Relaxed surfaces of Cu7Au5 (C2/m)

Miller indices refer to the conventional cell with roughly a = 9.2 Å, b = 5.6 Å, c = 6.7 Å, beta = 95.1°. A slab's termination, or an adsorbate's site, needn't be the most stable one. Unless it was free, the lattice is the bulk crystal's, which may come from another functional.

A (001) slab with O added as an adsorbate (10 Au, 14 Cu and 1 O atoms), relaxed in r2SCAN with the first 16 atoms held:
25
Lattice="5.355 0 0 2.4481 4.7626 0 0 0 25.418" pbc="T T F"
Au 4.888 2.984 5.907
Au 0.962 0.587 5.996
Cu 3.654 0.534 6.068
Cu 2.145 3.006 6.068
Au 3.449 2.105 8.169
Cu 6.132 2.099 8.163
Cu 4.671 4.494 8.163
Cu 7.34 4.48 8.165
Cu 4.774 1.19 10.252
Au 5.941 3.626 10.319
Cu 3.241 3.702 10.252
Au 2.067 1.262 10.456
Au 4.283 2.614 12.462
Au 0.409 0.25 12.599
Cu 3.109 0.174 12.666
Cu 1.576 2.686 12.666
Cu 5.623 1.758 14.716
Cu 4.134 4.198 14.716
Cu 6.849 4.18 14.726
Au 2.954 1.803 14.799
Au 5.428 3.313 16.758
Cu 4.179 0.961 16.947
Cu 2.765 3.277 16.947
Au 1.595 0.974 17.059
O 7.792 4.756 18.03

A (001) slab with O added as an adsorbate (10 Au, 14 Cu and 1 O atoms), relaxed in r2SCAN with the first 16 atoms held:
25
Lattice="5.355 0 0 2.4481 4.7626 0 0 0 25.418" pbc="T T F"
Au 4.888 2.984 5.907
Au 0.962 0.587 5.996
Cu 3.654 0.534 6.068
Cu 2.145 3.006 6.068
Au 3.449 2.105 8.169
Cu 6.132 2.099 8.163
Cu 4.671 4.494 8.163
Cu 7.34 4.48 8.165
Cu 4.774 1.19 10.252
Au 5.941 3.626 10.319
Cu 3.241 3.702 10.252
Au 2.067 1.262 10.456
Au 4.283 2.614 12.462
Au 0.409 0.25 12.599
Cu 3.109 0.174 12.666
Cu 1.576 2.686 12.666
Cu 5.588 1.741 14.749
Au 2.903 1.772 14.732
Cu 4.103 4.174 14.749
Cu 6.831 4.169 14.779
Au 5.369 3.277 16.827
Cu 4.254 0.786 16.931
Cu 2.644 3.424 16.931
Au 1.439 0.878 17.083
O 3.177 1.939 17.911

A (001) slab with OH added as an adsorbate (10 Au, 14 Cu, 1 H and 1 O atoms), relaxed in r2SCAN with the first 16 atoms held:
26
Lattice="5.355 0 0 2.4481 4.7626 0 0 0 25.418" pbc="T T F"
Au 4.888 2.984 5.907
Au 0.962 0.587 5.996
Cu 3.654 0.534 6.068
Cu 2.145 3.006 6.068
Au 3.449 2.105 8.169
Cu 6.132 2.099 8.163
Cu 4.671 4.494 8.163
Cu 7.34 4.48 8.165
Cu 4.774 1.19 10.252
Au 5.941 3.626 10.319
Cu 3.241 3.702 10.252
Au 2.067 1.262 10.456
Au 4.283 2.614 12.462
Au 0.409 0.25 12.599
Cu 3.109 0.174 12.666
Cu 1.576 2.686 12.666
Cu 5.568 1.846 14.637
Cu 4.188 4.109 14.637
Au 2.885 1.761 14.831
Cu 6.859 4.187 14.95
Au 0.977 0.596 16.765
Au 5.085 3.103 16.838
Cu 3.775 0.664 17.146
Cu 2.316 3.054 17.147
O 2.97 1.812 18.52
H 3.576 2.182 19.171

A (001) slab with OH added as an adsorbate (10 Au, 14 Cu, 1 H and 1 O atoms), relaxed in r2SCAN with the first 16 atoms held:
26
Lattice="5.355 0 0 2.4481 4.7626 0 0 0 25.418" pbc="T T F"
Au 4.888 2.984 5.907
Au 0.962 0.587 5.996
Cu 3.654 0.534 6.068
Cu 2.145 3.006 6.068
Au 3.449 2.105 8.169
Cu 6.132 2.099 8.163
Cu 4.671 4.494 8.163
Cu 7.34 4.48 8.165
Cu 4.774 1.19 10.252
Au 5.941 3.626 10.319
Cu 3.241 3.702 10.252
Au 2.067 1.262 10.456
Au 4.283 2.614 12.462
Au 0.409 0.25 12.599
Cu 3.109 0.174 12.666
Cu 1.576 2.686 12.666
Cu 5.604 1.767 14.714
Cu 4.156 4.163 14.746
Cu 6.879 4.173 14.728
Au 2.906 1.803 14.781
Cu 4.324 0.917 16.763
Au 5.555 3.294 16.812
Cu 2.852 3.223 16.992
Au 1.621 0.9 17.052
O 3.135 4.246 18.593
H 7.703 4.595 19.027

A (001) slab (10 Au and 14 Cu atoms), relaxed in r2SCAN with the first 16 atoms held:
24
Lattice="5.355 0 0 2.4481 4.7626 0 0 0 25.418" pbc="T T F"
Au 4.888 2.984 5.907
Au 0.962 0.587 5.996
Cu 3.654 0.534 6.068
Cu 2.145 3.006 6.068
Au 3.449 2.105 8.169
Cu 6.132 2.099 8.163
Cu 4.671 4.494 8.163
Cu 7.34 4.48 8.165
Cu 4.774 1.19 10.252
Au 5.941 3.626 10.319
Cu 3.241 3.702 10.252
Au 2.067 1.262 10.456
Au 4.283 2.614 12.462
Au 0.409 0.25 12.599
Cu 3.109 0.174 12.666
Cu 1.576 2.686 12.666
Au 2.9 1.77 14.74
Cu 5.571 1.78 14.748
Cu 4.13 4.141 14.748
Cu 6.814 4.159 14.744
Cu 4.188 0.862 16.852
Cu 2.681 3.331 16.853
Au 5.372 3.279 16.925
Au 1.446 0.882 17.001
